Relaxed structures: C2/c YNbO4(010) on P-3m1 CaMg2As2(0001)

3 cells of YNbO4(010) on 5 of CaMg2As2(0001), with [102] along [1-100]; the film is strained by +3.6% and −2.0% in the plane and −0.2% along its normal. The learned potential PET-MAD placed the film on the substrate, for up to three pairs of terminations. DFT then relaxed up to 6 Å on each side of the interface, with the rest of the substrate held and the rest of the film rigid, and the same atoms of each slab alone.

The interface (30 As, 15 Ca, 30 Mg, 24 Nb, 96 O and 24 Y atoms), relaxed in r2SCAN+rVV10:
219
Lattice="0 7.5092 0 -10.8386 -3.7546 0 0 0 56" pbc="T T F"
Mg -8.674 -2.499 6.989
Mg -6.506 1.256 6.989
Mg -2.171 1.256 6.989
Mg -4.338 5.011 6.989
Mg -0.003 5.011 6.989
As -6.505 -1.248 7.608
As -8.673 2.506 7.608
As -4.337 2.506 7.608
As -0.002 2.506 7.608
As -2.17 6.261 7.608
Ca -10.835 -3.75 9.442
Ca -8.667 0.004 9.442
Ca -4.332 0.004 9.442
Ca -6.5 3.759 9.442
Ca -2.164 3.759 9.442
As -8.671 -2.504 11.19
As -6.503 1.251 11.19
As -2.167 1.251 11.19
As -4.335 5.006 11.19
As 0 5.006 11.19
Mg -6.503 -1.252 12.008
Mg -8.671 2.503 12.008
Mg -4.335 2.503 12.008
Mg 0 2.503 12.008
Mg -2.168 6.258 12.008
Mg -8.671 -2.503 13.91
Mg -6.503 1.251 13.91
Mg -2.168 1.252 13.91
Mg -4.335 5.006 13.91
Mg 0 5.006 13.91
As -6.503 -1.252 14.729
As -8.671 2.503 14.729
As -4.335 2.503 14.729
As 0 2.503 14.729
As -2.168 6.258 14.729
Ca -8.671 0 16.509
Ca -4.335 0 16.509
Ca 0 0 16.509
Ca -6.503 3.755 16.509
Ca -2.168 3.755 16.509
As -8.671 -2.503 18.289
As -6.503 1.251 18.289
As -2.168 1.252 18.289
As -4.335 5.006 18.289
As 0 5.006 18.289
Mg -6.503 -1.252 19.107
Mg -8.671 2.503 19.107
Mg -4.335 2.503 19.107
Mg 0 2.503 19.107
Mg -2.168 6.258 19.107
Mg -8.671 -2.503 21.009
Mg -6.503 1.251 21.009
Mg -2.168 1.252 21.009
Mg -4.335 5.006 21.009
Mg 0 5.006 21.009
As -10.813 -1.252 21.848
As -6.532 -1.251 21.834
As -4.343 2.499 21.788
As -2.157 6.253 21.796
As -8.675 2.49 21.87
Ca -4.361 0.013 23.506
Ca -2.148 3.764 23.515
Ca -10.819 3.702 23.63
Ca -6.536 3.707 23.606
Ca -8.667 0.02 23.717
As -4.438 4.911 25.114
As -2.098 1.141 25.153
As -6.328 1.31 25.53
As -0.174 5.053 25.629
As -8.673 -2.391 25.71
Mg -4.002 2.539 25.997
Mg -2.536 6.259 26.004
Mg -6.397 -1.23 26.097
Mg -0.125 2.492 26.108
Mg -8.652 2.569 26.35
O -3.243 2.575 28.015
O -3.36 6.205 28.021
O -6.419 -1.269 28.124
O -0.155 2.368 28.126
O -7.387 2.546 28.141
O -10.065 2.807 28.18
Y -8.735 -1.463 28.893
Y -5.293 2.341 28.956
Y -1.3 6.134 28.969
Nb -4.867 -1.382 29.105
Nb -1.727 2.388 29.084
Nb -8.737 2.427 29.365
O -8.956 0.575 29.869
O -1.716 0.649 29.87
O -5.177 4.393 29.914
O -4.941 0.344 29.959
O -1.417 4.1 29.955
O -8.55 4.19 30.164
O -10.36 -1.598 30.737
O -7.086 -1.182 30.736
O -6.81 2.152 30.721
O -3.432 2.539 30.697
O -3.146 5.941 30.689
O -10.622 2.575 30.77
Nb -6.865 0.438 31.617
Nb -3.25 4.233 31.553
Nb -10.43 -3.228 31.655
Y -10.501 0.442 31.711
Y -3.252 0.481 31.716
Y -6.858 4.262 31.747
O -8.39 0.769 32.64
O -1.153 0.789 32.645
O -1.768 3.924 32.64
O -4.741 4.533 32.635
O -5.356 0.16 32.666
O -8.962 3.956 32.75
O -7.176 -1.719 33.48
O -10.161 -1.102 33.48
O -10.789 2.036 33.48
O -3.563 2.036 33.48
O -6.548 2.652 33.48
O -2.935 6.407 33.48
Y -5.056 -1.411 34.413
Y -8.669 2.343 34.413
Y -1.443 2.343 34.413
Nb -8.669 -1.412 34.549
Nb -5.056 2.343 34.549
Nb -1.443 6.098 34.549
O -8.466 0.251 35.443
O -1.24 0.251 35.443
O -5.262 0.679 35.443
O -4.853 4.006 35.443
O -8.875 4.434 35.443
O -1.649 4.434 35.443
O -6.658 -1.626 36.154
O -10.681 -1.197 36.15
O -3.455 -1.197 36.15
O -10.271 2.128 36.154
O -3.045 2.128 36.154
O -7.068 2.557 36.15
Nb -10.476 0.465 37.048
Nb -3.251 0.465 37.048
Nb -6.863 4.22 37.048
Y -10.476 -3.288 37.182
Y -6.863 0.466 37.182
Y -3.25 4.221 37.182
O -8.982 0.157 38.114
O -1.756 0.157 38.114
O -4.744 0.776 38.114
O -5.369 3.911 38.114
O -8.357 4.531 38.114
O -1.131 4.531 38.114
O -10.789 -1.719 38.934
O -6.548 -1.102 38.934
O -7.176 2.036 38.934
O -10.161 2.652 38.934
O -2.935 2.652 38.934
O -3.563 5.79 38.934
Y -8.669 -1.411 39.867
Y -5.056 2.343 39.867
Y -1.443 6.098 39.867
Nb -5.056 -1.412 40.004
Nb -8.669 2.343 40.004
Nb -1.443 2.343 40.004
O -4.853 0.251 40.897
O -8.875 0.679 40.897
O -1.649 0.679 40.897
O -8.466 4.006 40.897
O -1.24 4.006 40.897
O -5.262 4.434 40.897
O -10.271 -1.626 41.608
O -7.068 -1.197 41.605
O -6.658 2.128 41.608
O -10.681 2.557 41.605
O -3.455 2.557 41.605
O -3.045 5.883 41.608
Nb -10.476 -3.29 42.502
Nb -6.863 0.465 42.502
Nb -3.251 4.22 42.502
Y -10.476 0.466 42.636
Y -3.25 0.466 42.636
Y -6.863 4.221 42.636
O -5.369 0.157 43.569
O -8.357 0.776 43.568
O -1.131 0.776 43.568
O -8.982 3.911 43.569
O -1.756 3.911 43.569
O -4.744 4.531 43.568
O -7.16 -1.727 44.404
O -10.18 -1.092 44.407
O -10.773 2.027 44.404
O -3.547 2.027 44.404
O -6.567 2.662 44.407
O -2.954 6.417 44.407
Y -5.058 -1.41 45.34
Y -8.67 2.345 45.34
Y -1.445 2.345 45.34
Nb -8.669 -1.41 45.447
Nb -5.056 2.345 45.447
Nb -1.444 6.099 45.447
O -8.483 0.264 46.319
O -1.258 0.264 46.319
O -5.254 0.672 46.317
O -4.87 4.019 46.319
O -8.867 4.426 46.317
O -1.641 4.426 46.317
O -6.708 -1.569 47.128
O -10.646 -1.251 47.131
O -10.32 2.186 47.128
O -3.095 2.185 47.128
O -7.033 2.504 47.131
O -3.42 6.258 47.131
Y -10.485 -3.287 48.015
Nb -10.485 0.468 47.995
Y -6.872 0.468 48.015
Nb -3.26 0.468 47.995
Nb -6.872 4.222 47.995
Y -3.259 4.222 48.015
O -8.958 0.395 49
O -1.733 0.395 49
O -4.787 0.545 48.999
O -5.346 4.15 49
O -8.4 4.3 48.999
O -1.174 4.3 48.999

The strained slab of C2/c YNbO4(010) alone (24 Nb, 96 O and 24 Y atoms), relaxed in r2SCAN+rVV10:
144
Lattice="0 7.5092 0 -10.8386 -3.7546 0 0 0 34.56" pbc="T T F"
O -10.785 -1.501 6.822
O -6.593 -1.357 6.821
O -7.173 2.254 6.822
O -10.206 2.397 6.821
O -2.981 2.397 6.821
O -3.56 6.008 6.822
Y -8.689 -1.431 7.785
Nb -5.077 -1.43 7.835
Nb -8.69 2.325 7.835
Y -5.076 2.324 7.786
Nb -1.464 2.324 7.835
Y -1.464 6.078 7.785
O -4.928 0.299 8.691
O -8.837 0.595 8.688
O -1.612 0.595 8.688
O -8.541 4.053 8.691
O -1.315 4.053 8.691
O -5.225 4.349 8.688
O -10.315 -1.626 9.491
O -7.059 -1.235 9.491
O -6.701 2.128 9.491
O -10.672 2.519 9.491
O -3.447 2.52 9.491
O -3.089 5.883 9.491
Nb -10.489 -3.309 10.357
Nb -6.876 0.446 10.357
Nb -3.263 4.201 10.357
Y -10.49 0.446 10.472
Y -3.265 0.446 10.472
Y -6.878 4.201 10.472
O -5.371 0.141 11.408
O -8.383 0.751 11.406
O -1.157 0.751 11.406
O -8.984 3.896 11.408
O -1.758 3.896 11.408
O -4.77 4.506 11.406
O -7.19 -1.74 12.235
O -10.175 -1.123 12.235
O -10.803 2.015 12.235
O -3.577 2.015 12.235
O -6.562 2.631 12.235
O -2.949 6.386 12.235
Y -5.07 -1.432 13.168
Y -8.682 2.323 13.168
Y -1.457 2.323 13.168
Nb -8.683 -1.432 13.305
Nb -5.07 2.322 13.305
Nb -1.457 6.077 13.305
O -8.479 0.231 14.199
O -1.254 0.231 14.199
O -5.276 0.659 14.199
O -4.867 3.985 14.199
O -8.889 4.413 14.199
O -1.663 4.413 14.199
O -6.672 -1.647 14.909
O -10.694 -1.218 14.906
O -10.284 2.107 14.909
O -3.059 2.107 14.909
O -7.082 2.536 14.906
O -3.469 6.291 14.906
Nb -10.49 0.444 15.803
Nb -3.264 0.444 15.803
Nb -6.877 4.199 15.803
Y -10.49 -3.309 15.937
Y -6.877 0.446 15.937
Y -3.264 4.2 15.937
O -8.996 0.136 16.87
O -1.77 0.136 16.87
O -4.758 0.756 16.869
O -5.383 3.891 16.87
O -8.371 4.51 16.869
O -1.145 4.51 16.869
O -10.803 -1.74 17.689
O -6.562 -1.123 17.689
O -7.19 2.015 17.689
O -10.175 2.631 17.689
O -2.949 2.631 17.689
O -3.577 5.77 17.689
Y -8.682 -1.432 18.622
Y -5.07 2.323 18.622
Y -1.457 6.077 18.622
Nb -5.07 -1.432 18.759
Nb -8.683 2.322 18.759
Nb -1.457 2.322 18.759
O -4.867 0.231 19.653
O -8.889 0.659 19.653
O -1.663 0.659 19.653
O -8.479 3.985 19.653
O -1.254 3.985 19.653
O -5.276 4.413 19.653
O -10.284 -1.647 20.363
O -7.082 -1.218 20.36
O -6.672 2.107 20.363
O -10.694 2.536 20.36
O -3.469 2.537 20.36
O -3.059 5.862 20.363
Nb -10.49 -3.31 21.257
Nb -6.877 0.444 21.257
Nb -3.264 4.199 21.257
Y -10.49 0.446 21.392
Y -3.264 0.446 21.392
Y -6.877 4.2 21.392
O -5.383 0.136 22.324
O -8.371 0.756 22.323
O -1.145 0.756 22.323
O -8.996 3.891 22.324
O -1.77 3.891 22.324
O -4.758 4.51 22.323
O -7.173 -1.748 23.16
O -10.194 -1.113 23.162
O -10.786 2.006 23.16
O -3.561 2.006 23.16
O -6.581 2.641 23.162
O -2.968 6.396 23.162
Y -5.071 -1.43 24.096
Y -8.684 2.324 24.096
Y -1.458 2.324 24.096
Nb -8.683 -1.431 24.203
Nb -5.07 2.324 24.203
Nb -1.457 6.078 24.203
O -8.497 0.243 25.074
O -1.272 0.243 25.074
O -5.268 0.651 25.072
O -4.884 3.998 25.074
O -8.881 4.406 25.072
O -1.655 4.406 25.072
O -6.722 -1.59 25.883
O -10.66 -1.272 25.887
O -10.334 2.165 25.883
O -3.109 2.165 25.883
O -7.047 2.483 25.887
O -3.434 6.238 25.887
Y -10.498 -3.308 26.77
Nb -10.499 0.447 26.75
Y -6.886 0.447 26.77
Nb -3.273 0.447 26.75
Nb -6.886 4.201 26.75
Y -3.273 4.201 26.77
O -8.972 0.374 27.756
O -1.747 0.374 27.756
O -4.801 0.524 27.755
O -5.359 4.129 27.756
O -8.414 4.279 27.755
O -1.188 4.279 27.755
